Relaxed structures from a DFT study of the aqueous equilibrium C4H8NO4⁺ ⇌ C4H7NO4 + H⁺; ligand, in any protonation state: L-aspartate

They can include metastable forms and fragments. Learned potentials proposed many of the starting structures.

A dissolved species (4 C, 8 H, 1 N and 4 O atoms, charge +1, singlet), relaxed in B3LYP-D4 in a continuum of water:
17
pbc="F F F"
N 1.161 0.589 -1.24
C 0.305 -0.505 -0.702
C 0.472 -0.665 0.806
C -0.036 0.518 1.594
O 0.006 0.318 2.906
O -0.434 1.549 1.08
C -1.126 -0.261 -1.177
O -1.991 -1.051 -0.564
O -1.407 0.535 -2.048
H 1.064 0.674 -2.262
H 0.908 1.5 -0.827
H 0.639 -1.436 -1.185
H -0.049 -1.573 1.14
H 1.536 -0.815 1.05
H 2.154 0.411 -1.033
H -2.891 -0.904 -0.916
H -0.31 1.114 3.377

A dissolved species (4 C, 8 H, 1 N and 4 O atoms, charge +1, singlet), relaxed in B3LYP-D4 in a continuum of water:
17
pbc="F F F"
N 0.732 0.434 1.441
C -0.332 0.708 0.428
C 0.234 0.73 -0.987
C 0.769 -0.609 -1.432
O 1.17 -0.608 -2.698
O 0.835 -1.584 -0.704
C -1.508 -0.254 0.583
O -1.532 -0.858 1.763
O -2.345 -0.391 -0.281
H 1.494 1.122 1.357
H 0.369 0.494 2.403
H -0.728 1.709 0.658
H 1.044 1.474 -1.057
H -0.547 1.058 -1.687
H 1.139 -0.506 1.314
H 1.525 -1.486 -2.938
H -2.319 -1.433 1.839

A dissolved species (4 C, 8 H, 1 N and 4 O atoms, charge +1, singlet), relaxed in B3LYP-D4 in a continuum of water:
17
pbc="F F F"
N 0.088 -1.454 0.936
C 0.43 -0.013 0.767
C 1.105 0.269 -0.576
C 0.252 0.129 -1.817
O 0.621 0.462 -2.924
O -0.942 -0.414 -1.57
C -0.82 0.814 1.06
O -1.819 0.348 1.564
O -0.653 2.086 0.738
H -0.346 -1.631 1.854
H 0.934 -2.038 0.873
H 1.152 0.231 1.561
H 1.972 -0.402 -0.696
H 1.513 1.289 -0.563
H -0.575 -1.776 0.214
H -1.463 -0.501 -2.392
H -1.45 2.602 0.971

A dissolved species (4 C, 8 H, 1 N and 4 O atoms, charge +1, singlet), relaxed in B3LYP-D4 in a continuum of water:
17
pbc="F F F"
N -1.117 1.298 0.56
C -0.295 0.092 0.862
C -0.507 -1.013 -0.167
C 0.01 -0.662 -1.54
O -0.103 -1.663 -2.404
O 0.474 0.429 -1.826
C 1.152 0.54 1.049
O 1.472 1.7 1.196
O 1.987 -0.487 1.081
H -0.863 1.708 -0.352
H -0.985 2.029 1.274
H -0.632 -0.282 1.841
H -1.581 -1.25 -0.247
H -0.017 -1.935 0.178
H -2.118 1.06 0.535
H 0.223 -1.387 -3.283
H 2.899 -0.176 1.241

A dissolved species (4 C, 8 H, 1 N and 4 O atoms, charge +1, singlet), relaxed in B3LYP-D4 in a continuum of water:
17
pbc="F F F"
N 1.443 0.941 -0.535
C 0.804 0.013 0.441
C -0.584 0.493 0.855
C -1.593 0.448 -0.266
O -2.82 0.76 0.133
O -1.309 0.163 -1.416
C 0.856 -1.396 -0.144
O 1.535 -1.69 -1.105
O 0.119 -2.247 0.552
H 2.39 0.623 -0.79
H 1.527 1.887 -0.137
H 1.446 0.004 1.335
H -0.525 1.526 1.235
H -0.948 -0.119 1.693
H 0.201 -3.147 0.179
H 0.895 1.008 -1.406
H -3.436 0.731 -0.625

A dissolved species (4 C, 8 H, 1 N and 4 O atoms, charge +1, singlet), relaxed in B3LYP-D4 in a continuum of water:
17
pbc="F F F"
N 0.204 1.655 0.211
C -0.19 0.533 -0.693
C 0.858 -0.574 -0.704
C 0.987 -1.281 0.623
O 1.817 -2.316 0.576
O 0.399 -0.932 1.633
C -1.59 0.018 -0.365
O -2.004 -1.034 -0.797
O -2.291 0.858 0.384
H -0.464 2.437 0.164
H 0.261 1.346 1.194
H -0.254 0.96 -1.706
H 0.604 -1.308 -1.481
H 1.841 -0.16 -0.98
H -3.191 0.509 0.54
H 1.884 -2.734 1.457
H 1.128 2.024 -0.057

A dissolved species with 12 outer waters (4 C, 32 H, 1 N and 16 O atoms, charge +1, singlet), relaxed in B3LYP-D4 in a continuum of water:
53
pbc="F F F"
N 2.042 -0.622 -1.415
C 1.552 -1.828 -0.701
C 2.039 -1.89 0.747
C 1.395 -0.851 1.63
O 1.793 -0.831 2.868
O 0.536 -0.085 1.18
C 0.031 -1.88 -0.85
O -0.538 -2.762 -0.067
O -0.565 -1.175 -1.652
H 1.953 -0.74 -2.453
H 1.498 0.21 -1.154
H 1.957 -2.703 -1.232
H 1.823 -2.883 1.168
H 3.133 -1.772 0.788
H 3.042 -0.399 -1.191
H -1.555 -2.656 -0.079
H 1.279 -0.095 3.415
O -2.227 0.086 1.384
H -2.599 -0.743 1.008
H -1.257 -0.05 1.369
O 3.161 2.891 -0.899
H 2.236 2.761 -0.575
H 3.066 3.176 -1.821
O -2.119 0.243 4.148
H -2.306 -0.627 4.532
H -2.272 0.135 3.178
O 4.495 0.496 -0.7
H 5.23 0.482 -1.331
H 4.094 1.399 -0.786
O -4.003 1.054 -2.515
H -3.163 1.26 -2.036
H -3.847 1.331 -3.43
O 0.55 0.919 4.212
H 0.553 1.787 3.734
H -0.405 0.654 4.24
O -1.683 1.408 -1.065
H -2.004 1.092 -0.191
H -1.201 0.629 -1.403
O -4.201 -1.656 -2.233
H -5.139 -1.893 -2.294
H -4.169 -0.674 -2.367
O 0.662 2.465 0.197
H -0.147 2.369 -0.35
H 0.751 1.568 0.584
O -3.069 -2.277 0.108
H -3.615 -2.936 0.563
H -3.533 -2.069 -0.754
O 1.829 -1.084 -4.178
H 0.919 -1.347 -4.388
H 1.99 -0.304 -4.732
O 0.412 3.316 2.854
H 0.481 3.143 1.887
H 1.114 3.957 3.047

A dissolved species with 12 outer waters (4 C, 32 H, 1 N and 16 O atoms, charge +1, singlet), relaxed in B3LYP-D4 in a continuum of water:
53
pbc="F F F"
N 1.586 -0.806 -1.095
C 0.68 -1.964 -0.943
C 0.681 -2.48 0.497
C -0.049 -1.563 1.45
O 0.268 -1.72 2.715
O -0.886 -0.758 1.058
C -0.709 -1.61 -1.475
O -1.591 -2.553 -1.261
O -0.94 -0.576 -2.088
H 1.613 -0.443 -2.08
H 1.333 -0.008 -0.477
H 1.062 -2.766 -1.593
H 0.177 -3.458 0.536
H 1.712 -2.644 0.841
H 2.568 -1.063 -0.845
H -2.544 -2.23 -1.468
H -0.287 -1.092 3.295
O -0.215 2.232 2.691
H -0.972 2.332 2.081
H -0.479 1.465 3.245
O 1.338 1.646 0.429
H 0.732 2.002 -0.257
H 0.88 1.795 1.289
O -2.177 1.662 0.639
H -1.748 1.983 -0.184
H -1.687 0.838 0.841
O -0.518 2.128 -1.562
H -0.574 1.209 -1.901
H -0.52 2.706 -2.339
O -4.336 0.027 0.535
H -3.651 0.74 0.46
H -5.193 0.481 0.498
O -3.717 -0.595 3.209
H -3.903 -1.538 3.336
H -3.946 -0.416 2.267
O -1.199 -0.05 4.067
H -1.208 -0.107 5.035
H -2.134 -0.222 3.769
O -4.016 -1.75 -1.531
H -4.155 -1.083 -0.809
H -4.198 -1.276 -2.358
O 1.951 0.255 -3.662
H 1.167 0.706 -4.01
H 2.588 0.979 -3.434
O 3.73 2.177 -2.882
H 3.88 2.03 -1.917
H 4.601 2.069 -3.294
O 3.956 1.674 -0.183
H 3.017 1.748 0.132
H 4.475 2.284 0.363
O 4.303 -1.056 -0.33
H 4.915 -1.272 -1.05
H 4.336 -0.073 -0.249

A dissolved species with 12 outer waters (4 C, 32 H, 1 N and 16 O atoms, charge +1, singlet), relaxed in B3LYP-D4 in a continuum of water:
53
pbc="F F F"
N 1.117 -0.697 -0.697
C 0.409 -1.922 -0.256
C 0.7 -2.248 1.207
C 0.141 -1.236 2.178
O 0.491 -1.445 3.422
O -0.576 -0.305 1.815
C -1.074 -1.806 -0.6
O -1.801 -2.737 -0.055
O -1.488 -0.939 -1.364
H 1.045 -0.538 -1.73
H 0.746 0.141 -0.234
H 0.796 -2.751 -0.868
H 0.285 -3.235 1.457
H 1.787 -2.326 1.363
H 2.146 -0.764 -0.482
H -2.811 -2.666 -0.273
H 0.149 -0.704 4.048
O 0.024 2.384 -3.414
H -0.517 2.303 -2.588
H 0.628 3.124 -3.251
O -0.197 0.434 5.039
H -1.142 0.65 5.01
H 0.27 1.224 4.65
O 1.227 2.405 3.846
H 0.681 2.682 3.087
H 1.905 1.821 3.431
O -4.231 2.113 -1.057
H -4.517 2.17 -0.133
H -3.243 2.126 -1.022
O -0.04 2.356 1.159
H -0.168 1.436 1.47
H 0.871 2.379 0.827
O -4.168 -0.474 -2.1
H -4.326 0.42 -1.715
H -3.207 -0.614 -1.967
O 3.881 -0.868 -0.424
H 4.053 -0.442 -1.302
H 4.278 -0.279 0.235
O -4.325 -2.595 -0.454
H -4.45 -1.817 -1.062
H -4.669 -3.364 -0.935
O -1.48 1.896 -1.173
H -1.421 0.92 -1.21
H -0.99 2.141 -0.351
O 1.308 0.005 -3.406
H 0.975 -0.539 -4.136
H 0.844 0.882 -3.481
O 4.01 0.273 -2.903
H 3.07 0.166 -3.184
H 4.532 -0.195 -3.572
O 2.993 0.668 2.557
H 2.636 0.596 1.657
H 2.84 -0.21 2.942

A dissolved species (4 C, 8 H, 1 N and 4 O atoms, charge +1, singlet), relaxed in B3LYP-D4 in a continuum of water:
17
pbc="F F F"
N -1.24 -1.14 0.399
C -0.675 0.234 0.509
C 0.779 0.226 0.983
C 1.813 -0.334 0.032
O 3.007 -0.299 0.249
O 1.279 -0.881 -1.061
C -0.94 0.967 -0.803
O -0.299 2.123 -0.861
O -1.687 0.542 -1.659
H -0.734 -1.708 -0.298
H -2.231 -1.116 0.116
H -1.271 0.754 1.275
H 1.078 1.254 1.233
H 0.851 -0.348 1.921
H -1.186 -1.628 1.305
H -0.519 2.59 -1.691
H 1.974 -1.237 -1.648

A dissolved species with 12 outer waters (4 C, 32 H, 1 N and 16 O atoms, charge +1, singlet), relaxed in B3LYP-D4 in a continuum of water:
53
pbc="F F F"
N 0.272 0.139 -2.222
C 1.501 0.057 -1.402
C 2.157 1.429 -1.204
C 1.312 2.4 -0.411
O 0.085 2.307 -0.362
O 2 3.336 0.195
C 1.194 -0.65 -0.083
O 0.044 -0.952 0.234
O 2.256 -0.883 0.625
H 0.499 0.505 -3.18
H -0.149 -0.81 -2.36
H 2.212 -0.581 -1.947
H 3.133 1.305 -0.72
H 2.349 1.883 -2.191
H 2.076 -1.423 1.513
H -0.416 0.76 -1.776
H 1.412 3.974 0.738
O 1.934 -2.253 2.713
H 1.212 -2.863 2.446
H 1.546 -1.695 3.439
O 0.536 -4.309 -1.192
H 0.259 -4.139 -0.261
H 0.276 -5.225 -1.372
O -3.907 2.769 2.12
H -4.356 2.928 1.276
H -3.972 1.792 2.269
O 0.687 -1.97 -5.235
H 0.196 -2.226 -4.417
H 0.135 -2.279 -5.969
O -0.166 -3.486 1.366
H -1.018 -3.757 1.741
H -0.292 -2.564 1.054
O 0.733 -0.679 4.573
H 1.288 0.062 4.861
H 0.078 -0.286 3.942
O -1.038 0.162 2.675
H -0.673 -0.246 1.865
H -1.015 1.136 2.503
O 0.985 0.724 -4.862
H 0.858 -0.223 -5.125
H 0.334 1.222 -5.379
O -1.163 2.848 2.037
H -0.866 2.686 1.115
H -2.15 2.916 2.001
O 0.616 4.902 1.739
H -0.139 4.314 1.988
H 0.216 5.666 1.296
O -3.804 0.065 2.666
H -4.113 -0.505 1.946
H -2.818 -0.013 2.652
O -0.585 -2.47 -2.831
H -0.209 -3.171 -2.234
H -1.541 -2.629 -2.855

A dissolved species (4 C, 7 H, 1 N and 4 O atoms, singlet), relaxed in B3LYP-D4 in a continuum of water:
16
pbc="F F F"
N -1.444 0.669 1.007
C -0.258 -0.079 0.497
C -0.185 0.073 -1.033
C 0.599 -1.004 -1.77
O 1.757 -1.372 -1.269
O 0.181 -1.488 -2.815
C 0.998 0.398 1.262
O 0.844 1.141 2.246
O 2.105 -0.042 0.822
H -1.407 1.666 0.747
H -1.479 0.631 2.036
H -0.426 -1.133 0.764
H -1.202 0.06 -1.448
H 0.265 1.047 -1.292
H -2.322 0.279 0.638
H 1.973 -0.846 -0.393

A dissolved species with 12 outer waters (4 C, 31 H, 1 N and 16 O atoms, singlet), relaxed in B3LYP-D4 in a continuum of water:
52
pbc="F F F"
N -1.98 1.079 0.096
C -0.681 0.655 -0.483
C -0.218 1.708 -1.507
C 0.737 1.173 -2.557
O 1.874 0.66 -2.127
O 0.486 1.219 -3.755
C 0.322 0.382 0.651
O -0.136 0.128 1.788
O 1.552 0.405 0.356
H -1.863 1.981 0.624
H -2.328 0.374 0.755
H -0.853 -0.309 -0.989
H -1.092 2.099 -2.038
H 0.272 2.548 -0.989
H -2.699 1.209 -0.661
H 1.86 0.585 -1.096
O 1.152 3.34 2.425
H 1.388 4.106 2.969
H 1.293 2.557 3.005
O 0.644 -3.472 0.852
H 1.411 -2.908 1.116
H -0.141 -3.063 1.278
O -2.112 -2.041 -2.447
H -2.645 -2.756 -2.825
H -1.233 -2.458 -2.236
O 2.824 -1.857 1.406
H 2.993 -1.666 2.357
H 2.463 -1.015 1.053
O 3.192 -1.153 4.081
H 4.08 -0.8 4.245
H 2.599 -0.364 4.07
O -1.404 3.47 1.425
H -1.993 3.687 2.162
H -0.498 3.423 1.823
O 0.246 -3.201 -1.853
H 0.42 -3.278 -0.881
H 1.044 -2.774 -2.239
O -3.78 1.364 -2.031
H -3.241 1.024 -2.793
H -3.958 2.294 -2.241
O -2.254 0.219 -3.986
H -2.125 -0.624 -3.483
H -1.369 0.63 -4.016
O 1.387 0.931 3.848
H 0.82 0.972 4.634
H 0.818 0.54 3.133
O -1.624 -2.202 1.944
H -1.197 -1.318 1.974
H -1.799 -2.428 2.87
O 2.496 -1.985 -2.972
H 2.352 -1.034 -2.794
H 2.496 -2.06 -3.938

A dissolved species with 12 outer waters (4 C, 31 H, 1 N and 16 O atoms, singlet), relaxed in B3LYP-D4 in a continuum of water:
52
pbc="F F F"
N 1.529 1.699 0.63
C 0.066 1.553 0.859
C -0.729 2.628 0.125
C -0.749 2.405 -1.369
O 0.147 1.781 -1.94
O -1.781 2.929 -1.983
C -0.381 0.114 0.533
O 0.511 -0.783 0.588
O -1.596 -0.068 0.298
H 2.012 0.838 0.917
H 1.728 1.84 -0.37
H -0.091 1.677 1.942
H -1.756 2.661 0.507
H -0.288 3.62 0.317
H 1.921 2.491 1.204
H -1.795 2.719 -2.983
O 2.511 -1.181 -1.309
H 1.819 -1.003 -0.634
H 2.89 -0.311 -1.507
O -2.414 -2.349 1.726
H -1.707 -2.948 1.403
H -2.255 -1.537 1.195
O 1.638 1.675 4.365
H 1.517 0.764 3.988
H 2.237 1.559 5.118
O -0.751 -3.719 -2.145
H -0.033 -3.252 -2.638
H -0.457 -3.71 -1.206
O -2.02 2.257 -4.483
H -1.618 1.354 -4.44
H -1.476 2.752 -5.117
O 1.131 -2.181 -3.51
H 0.513 -1.45 -3.734
H 1.66 -1.823 -2.759
O -0.104 -3.423 0.537
H 0.607 -3.906 0.984
H 0.163 -2.467 0.556
O 1.247 -0.841 3.372
H 0.344 -1.11 3.674
H 1.174 -0.845 2.397
O -1.324 -1.523 4.111
H -1.754 -1.857 3.281
H -1.383 -2.259 4.739
O 2.36 3.537 2.517
H 2.169 2.891 3.246
H 3.316 3.693 2.556
O -0.755 -0.085 -3.816
H -0.304 0.534 -3.203
H -1.396 -0.562 -3.226
O -2.349 -1.451 -2.05
H -1.849 -2.304 -2.06
H -2.095 -1.025 -1.204
